Relaxed crystal structures

K2HgPb4 (I-42m), relaxed in r2SCAN+rVV10:
{"group": "I-42m", "cell": {"a": 8.735, "c": 7.023}, "sites": [["K", "4c", 0, 0.5, 0], ["Hg", "2a", 0, 0, 0], ["Pb", "8i", 0.1333, 0.1333, 0.3577]]}

Cs2HgGePo4 (I-42m), relaxed in r2SCAN+rVV10:
{"group": "I-42m", "cell": {"a": 9.195, "c": 7.572}, "sites": [["Cs", "4c", 0, 0.5, 0], ["Hg", "2a", 0, 0, 0], ["Ge", "2b", 0, 0, 0.5], ["Po", "8i", 0.163, 0.163, 0.2741]]}

Cs2HgSnPo4 (I-42m), relaxed in r2SCAN+rVV10:
{"group": "I-42m", "cell": {"a": 9.247, "c": 7.663}, "sites": [["Cs", "4c", 0, 0.5, 0], ["Hg", "2a", 0, 0, 0], ["Sn", "2b", 0, 0, 0.5], ["Po", "8i", 0.1697, 0.1697, 0.2602]]}

Cs2HfHgPo4 (I-42m), relaxed in r2SCAN+rVV10:
{"group": "I-42m", "cell": {"a": 9.414, "c": 7.296}, "sites": [["Cs", "4c", 0, 0.5, 0], ["Hg", "2a", 0, 0, 0], ["Hf", "2b", 0, 0, 0.5], ["Po", "8i", 0.1697, 0.1697, 0.2645]]}

HgTl2SiPo4 (I-42m), relaxed in r2SCAN+rVV10:
{"group": "I-42m", "cell": {"a": 8.566, "c": 7.213}, "sites": [["Tl", "4c", 0, 0.5, 0], ["Hg", "2a", 0, 0, 0], ["Si", "2b", 0, 0, 0.5], ["Po", "8i", 0.177, 0.177, 0.2811]]}
